Relaxed structures: amorphous Si79B21 oxynitride with 64% N

A learned potential made each cell by melting and quenching, and DFT then relaxed it at 0 K.

A cell of the glass, with its volume free (B8N38O21Si33), relaxed in r2SCAN+rVV10:
100
Lattice="10.5168 0 0 0 10.5168 0 0 0 10.5168" pbc="T T T"
B 8.308 5.662 0.07
Si 4.207 8.25 0.147
N 4.941 9.821 0.077
Si 9.465 1.658 0.283
B 10.247 4.325 0.438
O 10.353 2.982 0.617
N 7.047 5.409 0.622
N 0.032 7.528 0.598
Si 1.285 8.698 0.649
Si 5.097 0.814 0.81
N 4.879 6.928 1.038
N 2.74 7.962 1.009
N 9.282 5.179 1.143
O 3.563 1.258 1.29
N 1.203 10.046 1.656
N 9.092 0.961 1.778
O 2.985 5.191 1.923
Si 3.394 6.788 2.059
N 6.169 1.155 2.158
Si 7.852 5.353 2.158
Si 10.002 6.999 2.216
Si 2.544 0.45 2.258
Si 0.026 0.389 2.585
N 8.249 6.937 2.725
B 5.451 2.053 2.817
O 7.289 9.512 2.847
O 0.459 5.828 2.888
N 1.384 1.408 3.025
Si 7.952 0.492 3.065
Si 3.467 4.316 3.229
O 3.69 10.236 3.222
N 0.192 8.151 3.338
N 4.75 3.071 3.362
N 7.379 4.27 3.406
N 10.107 3.44 3.717
Si 7.242 8.089 3.665
N 2.955 7.355 3.785
N 4.633 5.422 3.869
N 9.601 10.461 3.922
Si 1.021 2.541 4.132
N 2.064 3.913 4.056
Si 0.588 4.829 4.102
Si 8.491 3.199 4.246
Si 5.818 4.264 4.154
N 7.693 1.667 4.422
N 5.732 7.797 4.407
Si 1.585 8.248 4.39
Si 9.712 8.902 4.508
B 3.531 9.926 4.544
Si 4.329 6.822 4.804
N 8.194 8.465 5.037
N 2.111 9.826 4.991
N 4.628 9.773 5.521
B 5.55 8.641 5.642
N 0.65 2.033 5.733
O 8.669 3.647 5.804
O 5.959 4.199 5.755
N 0.316 5.072 5.815
N 0.313 8.066 5.777
B 7.304 1.49 5.876
Si 1.597 0.565 6.141
N 5.879 1.628 6.215
Si 10.216 3.414 6.356
N 4.071 6.826 6.434
N 3.072 1.327 6.611
Si 10.288 6.482 6.588
Si 4.645 0.542 6.662
O 8.654 6.52 6.714
Si 7.925 8.017 6.665
N 6.27 8.249 6.919
O 8.177 1.504 6.978
Si 5.706 3.167 6.969
Si 0.09 8.769 7.415
O 8.974 8.982 7.528
N 0.853 10.285 7.48
Si 4.998 7.302 7.744
Si 2.835 2.447 7.944
N 4.348 3.167 8.028
N 9.856 3.349 8.039
O 1.709 3.639 8.084
N 0.375 7.185 8.116
O 4.977 0.1 8.19
Si 8.263 2.593 8.262
N 6.777 3.435 8.295
B 0.507 3.934 8.714
O 5.654 6.243 8.88
N 4.26 8.337 8.932
Si 1.195 0.256 9.091
O 2.336 1.406 9.138
B 4.763 9.675 9.127
Si 5.415 3.219 9.38
O 8.713 6.358 9.514
Si 10.369 6.564 9.632
O 1.57 9.316 9.684
O 8.267 2.002 9.785
N 0.399 4.912 9.819
O 10.409 0.698 9.908
O 5.525 1.855 10.19
O 4.847 4.326 10.422
Si 5.548 5.798 10.46

A cell of the glass, with its volume free (B9N37O22Si32), relaxed in r2SCAN+rVV10:
100
Lattice="10.5687 0 0 0 10.5687 0 0 0 10.5687" pbc="T T T"
N 0.584 3.715 0.105
Si 7.149 9.234 0.142
N 8.79 9.886 0.335
Si 10.541 2.123 0.519
O 5.014 6.317 0.6
Si 3.742 5.264 0.68
N 1.586 8.82 0.711
B 5.681 0.046 0.943
N 8.884 2.044 0.904
O 2.622 0.712 1.069
Si 7.697 3.284 1.061
N 4.32 3.679 1.074
Si 1.125 7.183 1.068
N 8.803 4.729 1.159
N 5.246 1.362 1.262
N 2.49 6.154 1.494
Si 9.13 0.474 1.624
N 0.263 0.731 1.669
N 6.39 9.523 1.672
Si 1.627 10.203 1.753
Si 5.106 2.763 2.356
B 9.267 4.421 2.427
N 6.776 3.224 2.522
N 0.489 7.051 2.707
N 8.466 0.083 3.094
Si 1.941 6.06 3.114
Si 7.273 9.327 3.12
O 2.321 9.662 3.107
O 2.221 4.472 3.378
N 9.286 3.766 3.54
N 8.169 7.871 3.46
N 4.184 2.808 3.771
Si 9.931 7.81 3.893
Si 7.641 3.681 3.978
B 2.946 3.572 4.082
B 8.158 6.497 4.229
N 7.202 5.365 4.338
N 2.607 7.065 4.346
Si 2.043 8.683 4.372
O 6.495 10.109 4.372
Si 7.799 0.619 4.566
N 0.345 8.992 4.744
N 9.438 6.504 4.834
O 4.835 5.669 4.886
N 7.344 2.239 5.022
B 6.16 5.808 5.215
B 4.215 2.782 5.252
N 2.88 3.287 5.497
O 0.862 4.906 5.636
Si 3.687 6.608 5.596
N 2.528 9.508 5.814
O 8.587 10.423 5.798
Si 0.924 10.058 6.009
B 6.413 1.985 6.131
O 5.162 2.547 6.177
Si 10.091 5.694 6.155
N 4.448 8.052 6.157
O 9.014 4.492 6.416
O 6.539 6.488 6.359
B 3.803 9.304 6.465
Si 2.046 4.311 6.56
N 0.687 0.883 6.713
N 3.08 5.681 6.932
O 6.667 0.973 7.039
Si 7.689 10.278 7.143
Si 5.787 7.697 7.159
O 4.49 10.153 7.322
N 10.362 6.639 7.442
O 6.889 8.875 7.352
Si 8.694 3.804 7.799
Si 0.394 1.98 7.869
O 9.399 2.372 7.921
N 1.372 3.466 7.931
O 7.09 3.601 7.907
O 8.646 10.424 8.409
Si 3.389 6.362 8.482
N 4.968 7.163 8.602
Si 0.433 7.283 8.74
N 2.216 7.507 8.845
Si 4.643 0.097 8.867
N 0.33 9.037 8.928
O 4.808 1.722 9.077
O 9.148 4.64 9.109
B 6.766 4.072 9.163
O 6.687 5.398 9.308
N 2.969 10.307 9.274
Si 1.93 3.831 9.518
Si 9.798 10.162 9.488
N 0.45 1.127 9.603
N 3.13 5.051 9.615
Si 1.959 8.98 9.572
O 2.722 2.475 9.91
Si 5.957 6.677 9.908
Si 2.231 0.987 10.09
N 5.8 10.124 10.051
O 7.181 7.699 10.215
N 6.645 3.202 10.289
N 0.136 6.526 10.353
Si 5.09 2.489 10.509
Si 9.949 4.995 10.458

A cell of the glass, with its volume free (B9N39O21Si33), relaxed in r2SCAN+rVV10:
102
Lattice="10.5055 0 0 0 10.5055 0 0 0 10.5055" pbc="T T T"
N 1.091 0.149 0.077
Si 0.054 1.463 0.088
N 8.801 1.599 0.079
B 6.65 4.551 0.058
N 5.807 5.774 0.162
O 2.794 3.969 0.298
N 0.206 4.962 0.488
Si 10.297 6.662 0.723
Si 3.602 2.728 0.945
O 7.644 4.103 0.877
N 6.134 0.055 1.119
B 6.071 9.103 1.129
Si 8.604 2.81 1.331
N 1.251 7.274 1.379
N 10.494 2.533 1.601
Si 5.508 6.612 1.716
O 3.905 6.465 1.885
O 8.992 6.605 1.851
N 2.536 1.926 2.05
N 4.904 2.873 2.098
Si 0.261 4.352 2.148
B 1.206 8.502 2.086
O 0.057 9.187 2.152
N 6.035 8.245 2.253
O 8.428 10.077 2.369
Si 7.107 0.492 2.487
N 7.763 2.035 2.585
Si 2.511 6.766 2.717
Si 1.011 1.783 2.806
N 6.305 5.524 2.754
N 9.106 4.204 2.892
N 1.594 5.165 2.941
Si 8.135 5.7 2.937
N 2.342 8.619 2.938
Si 3.731 2.163 3.28
Si 5.381 4.08 3.275
Si 9.675 9.775 3.331
B 5.868 8.95 3.603
N 6.345 10.426 3.845
N 0.141 0.641 3.872
O 3.629 0.706 3.936
Si 8.138 3.01 3.888
N 1.119 2.882 4.137
Si 3.095 9.633 4.067
N 3.795 3.677 4.16
Si 2.142 4.273 4.316
N 6.662 3.689 4.385
N 4.573 8.876 4.357
N 3.351 6.628 4.542
O 9.212 8.724 4.514
N 8.173 6.107 4.669
Si 0.113 1.909 5.112
N 6.577 8.256 5.104
Si 4.854 7.397 5.203
N 8.977 2.443 5.265
Si 8.212 7.695 5.349
Si 6.902 5.085 5.37
Si 6.254 9.973 5.47
O 5.562 5.94 5.631
N 2.406 9.776 5.644
N 1.645 5.152 5.672
B 2.627 6.239 5.67
N 0.928 1.668 6.646
N 5.095 0.103 6.679
O 10.299 9.852 6.748
N 7.419 10.421 6.689
Si 1.278 10.469 6.742
Si 8.629 3.105 6.811
N 7.395 4.269 6.783
Si 3.659 9.731 6.821
O 4.393 8.144 6.891
N 2.696 6.632 7.13
N 8.564 7.899 7.107
O 10.045 3.781 7.222
Si 1.414 5.54 7.307
Si 8.789 9.598 7.33
B 6.254 0.279 7.55
O 0.091 6.351 7.683
B 3.683 7.276 7.831
Si 0.788 2.922 7.852
O 8.402 2.053 7.989
N 2.407 10.113 8.02
O 5.584 5.791 8.21
N 1.783 4.288 8.333
Si 6.933 4.894 8.252
Si 9.26 6.891 8.37
O 8.183 5.764 8.795
N 6.348 0.659 8.945
O 8.84 10.124 8.871
Si 8.037 1.019 9.19
N 4.121 7.295 9.238
O 6.57 3.799 9.389
B 5.151 6.247 9.436
N 0.686 2.552 9.494
Si 2.37 10.26 9.691
O 9.755 7.412 9.863
B 4.569 8.491 9.892
Si 1.369 4.079 9.993
N 3.971 9.787 10.067
Si 5.216 0.523 10.241
O 4.207 1.815 10.248
O 5.854 8.436 10.417

A cell of the glass, with its volume free (B8N36O20Si31), relaxed in r2SCAN+rVV10:
95
Lattice="10.2355 0 0 0 10.2355 0 0 0 10.2355" pbc="T T T"
Si 6.703 4.828 0.168
Si 7.78 9.74 0.263
O 7.924 3.7 0.399
Si 0.248 0.374 0.699
O 2.561 7.275 0.666
Si 9.932 7.63 0.731
N 6.107 9.961 0.711
N 8.22 8.097 0.806
N 8.836 0.871 0.892
O 0.844 3.475 0.874
O 0.48 9.023 1.075
Si 3.014 0.528 1.281
N 4.276 1.713 1.336
Si 8.268 2.483 1.534
N 1.462 1.238 1.575
N 6.665 5.742 1.649
B 1.386 2.687 1.891
Si 5.676 0.908 1.952
O 6.798 2.05 2.069
N 9.756 6.67 2.143
Si 8.005 6.82 2.059
Si 3.067 7.834 2.082
N 3.53 9.494 2.299
O 4.083 4.588 2.4
O 4.527 7.187 2.365
Si 5.199 5.768 2.659
N 9.134 3.097 2.843
N 2.001 3.319 3.079
N 1.854 7.461 3.18
B 3.12 4.243 3.314
B 0.475 6.782 3.306
N 5.303 0.438 3.608
B 3.965 10.064 3.596
O 7.595 6.816 3.724
B 9.495 3.407 4.048
O 0.475 9.313 4.287
N 5.455 5.699 4.385
Si 1.916 8.633 4.438
N 0.071 6.455 4.594
N 2.921 10.075 4.567
B 6.758 6.046 4.701
O 9.02 0.78 4.813
Si 1.662 3.531 4.769
N 3.028 4.635 4.758
Si 5.862 1.094 5.125
Si 8.821 6.841 5.065
N 6.944 2.519 5.228
N 10.167 3.689 5.245
Si 9.577 9.586 5.341
O 8.503 8.392 5.409
Si 4.377 5.214 5.725
N 7.596 5.856 5.814
O 2.422 7.925 5.769
Si 2.847 0.959 5.893
N 1.764 2.285 5.942
N 4.501 1.381 6.025
Si 8.141 1.503 5.994
B 6.507 3.417 6.25
N 6.966 0.265 6.266
N 5.223 4.041 6.606
Si 0.332 2.855 6.832
O 10.164 9.577 6.869
N 4.239 6.45 7.092
N 9.322 1.748 7.242
Si 2.669 7.197 7.15
O 1.54 6.055 7.261
Si 7.721 5.265 7.45
O 6.632 7.849 7.389
N 2.815 0.451 7.504
N 7.325 3.594 7.491
Si 6.82 9.459 7.599
Si 4.475 0.9 7.672
O 9.178 5.898 7.676
Si 9.583 0.258 8.111
Si 5.552 6.929 8.234
N 5.293 9.779 8.242
Si 5.701 3.656 8.266
N 0.626 3.87 8.284
Si 0.384 5.636 8.29
O 2.319 8.219 8.349
N 5.075 2.108 8.657
Si 2.164 9.797 8.746
N 8.099 9.831 8.749
N 6.715 5.736 8.803
N 0.629 0.251 9.23
O 2.799 2.676 9.647
O 5.015 7.66 9.607
Si 1.606 3.729 9.688
N 0.467 6.607 9.757
Si 4.893 9.3 9.819
O 2.386 5.175 9.85
N 5.25 4.093 9.956
N 3.283 9.943 10.035
Si 4.364 2.631 10.125
B 1.838 6.38 10.209

A cell of the glass, with its volume free (B9N37O22Si32), relaxed in r2SCAN+rVV10:
100
Lattice="10.361 0 0 0 10.361 0 0 0 10.361" pbc="T T T"
O 7.806 0.099 0.147
Si 1.328 9.37 0.274
B 0.459 1.508 0.427
N 3.541 2.049 0.746
N 9.513 1.973 0.832
Si 8.836 3.504 0.778
N 9.86 4.805 0.775
O 1.384 6.598 1.024
N 0.97 0.41 1.246
O 6.204 7.876 1.18
Si 8.578 0.659 1.451
N 2.379 8.648 1.537
B 2.424 7.201 1.705
Si 0.588 5.446 1.839
O 5.628 2.839 1.913
O 7.935 3.725 2.126
O 1.66 4.243 2.139
Si 4.209 2.127 2.282
O 7.432 1.197 2.434
N 3.338 6.404 2.542
O 8.371 7.146 2.536
Si 6.841 7.685 2.63
B 0.507 0.087 2.673
N 9.455 10.219 2.74
N 4.262 0.479 2.803
Si 6.917 2.647 2.807
Si 2.957 9.65 2.864
Si 2.887 4.744 3.105
N 0.032 6.115 3.336
B 4.347 7.167 3.262
N 6.869 9.193 3.418
N 3.823 3.361 3.454
N 5.727 6.652 3.451
B 9.374 7.159 3.482
N 4.077 8.543 3.7
Si 5.286 9.819 3.802
N 1.553 10.312 3.769
Si 8.425 9.664 4.087
N 6.371 2.439 4.428
N 2.089 5.068 4.527
B 0.827 5.763 4.479
N 9.409 8.207 4.524
B 6.223 5.96 4.573
Si 4.926 3.375 4.778
B 6.596 1.13 5.076
O 7.473 6.306 5.129
N 5.415 0.294 5.31
N 7.894 0.47 5.311
N 5.468 4.935 5.268
Si 1.305 10.359 5.585
O 10.169 0.465 5.82
N 0.57 6.182 5.83
Si 10.3 7.734 5.979
O 4.24 2.799 6.122
Si 2.168 5.539 6.156
O 6.535 8.426 6.213
N 1.433 8.737 6.174
Si 7.55 7.213 6.522
Si 2.976 8.162 6.633
N 3.32 6.596 6.707
Si 5.649 9.687 6.698
Si 8.833 0.479 6.774
O 2.013 0.883 6.832
O 7.263 3.829 6.935
Si 6.036 4.913 6.881
O 9.992 3.702 7.136
N 2.087 4.132 7.178
N 9.076 7.573 7.175
N 4.123 9.209 7.343
Si 3.61 3.402 7.487
O 6.681 6.248 7.512
O 8.565 1.763 7.696
B 0.731 4.299 7.696
O 6.516 0.191 7.792
Si 8.547 3.324 7.759
O 9.081 9.835 8.027
N 4.867 4.506 8.071
Si 2.132 0.978 8.481
N 3.506 2.097 8.626
O 0.455 5.233 8.663
Si 8.978 8.324 8.833
Si 3.962 9.076 9.113
N 7.166 8.367 9.157
N 2.379 9.803 9.296
N 8.271 4.054 9.387
Si 4.249 5.633 9.437
Si 6.723 10 9.371
Si 6.384 4.039 9.535
N 4.409 7.426 9.528
N 1.207 2.039 9.612
Si 9.528 5.412 9.613
N 6.129 2.449 9.723
O 8.931 6.842 9.668
N 5.059 10.223 9.847
Si 4.723 1.575 9.883
O 10.323 8.809 9.905
N 3.034 4.646 9.976
Si 6.122 7.277 10.036
Si 2.644 3.054 10.06
N 5.924 5.543 10.147

A cell of the glass, with its volume free (B9N39O21Si33), relaxed in r2SCAN+rVV10:
102
Lattice="10.4751 0 0 0 10.4751 0 0 0 10.4751" pbc="T T T"
N 0.595 4.804 0.712
N 3.527 6.505 0.747
N 4.388 1.677 0.878
Si 2.394 5.064 0.895
Si 0.049 1.734 0.978
Si 7.75 3.161 0.987
N 0.958 8.386 0.997
Si 9.76 9.038 1.044
O 9.982 0.188 1.07
Si 2.924 0.789 1.207
N 8.154 4.862 1.156
O 1.621 1.742 1.471
O 6.46 8.997 1.552
N 9.357 2.776 1.691
Si 9.729 4.518 1.743
N 6.207 3.524 1.807
O 6.033 6.381 1.909
Si 4.625 2.94 2.038
N 3.372 4.118 2.113
B 3.352 6.953 2.062
Si 6.863 5.052 2.276
N 9.596 8.023 2.421
N 2.004 6.205 2.464
Si 5.842 7.861 2.541
O 2.778 10.255 2.472
Si 0.89 7.626 2.56
N 4.139 7.93 2.841
O 9.662 5.381 3.143
O 4.589 2.043 3.363
O 1.069 3.712 3.427
Si 2.396 4.718 3.371
Si 3.172 9.194 3.625
Si 8.569 8.359 3.734
O 7.116 5.016 3.907
N 6.905 7.98 3.865
O 8.693 9.971 3.852
O 0.324 1.15 4.051
N 1.789 8.13 4.065
Si 0.95 2.557 4.575
Si 9.615 5.734 4.716
N 3.982 10.277 4.689
Si 9.618 0.354 4.838
Si 3.98 1.585 4.756
N 3.07 5.261 4.854
N 9.323 7.436 4.954
N 2.544 2.469 5.093
O 0.681 5.611 5.112
B 6.456 7.618 5.175
B 7.267 5.309 5.258
Si 1.899 6.681 5.263
O 6.456 0.255 5.422
N 8.618 1.418 5.703
O 10.466 3 5.816
Si 3.427 3.799 5.813
N 8.591 4.965 5.834
N 6.345 6.291 5.817
N 4.83 2.725 5.882
O 10.304 9.777 5.887
Si 5.081 9.961 5.962
N 5.643 8.387 6.106
B 7.321 0.992 6.185
Si 10.103 8.206 6.238
B 9.281 2.517 6.352
B 5.26 7.043 6.412
N 1.134 7.425 6.691
O 3.99 6.746 6.826
O 2.564 9.539 6.916
N 4.369 0.447 7.21
Si 5.234 1.916 7.35
B 2.912 0.346 7.368
N 3.269 4.394 7.36
N 6.856 1.377 7.49
N 8.823 3.047 7.625
Si 9.102 4.711 7.617
B 3.932 5.621 7.631
N 8.997 8.239 7.61
N 1.972 1.278 7.846
Si 1.9 8.417 7.824
B 8.51 7.036 8.091
O 0.157 4.719 8.348
N 8.178 5.842 8.437
N 9.34 0.568 8.489
Si 0.548 1.102 8.611
Si 8.101 1.827 8.579
Si 9.413 9.386 8.83
N 4.876 2.599 8.876
Si 3.834 3.95 8.931
N 4.57 5.581 8.905
N 0.706 9.274 8.93
N 2.866 7.912 9.151
Si 0.81 3.959 9.663
N 0.249 2.306 9.812
Si 4.272 7.025 9.767
O 5.672 7.914 9.805
N 2.508 4.098 9.925
O 6.006 10.46 9.878
Si 5.601 1.576 10.108
N 7.307 2.199 10.115
Si 1.894 8.905 10.183
N 8.486 8.923 10.246
Si 6.675 9.07 10.421
O 2.754 10.257 10.426
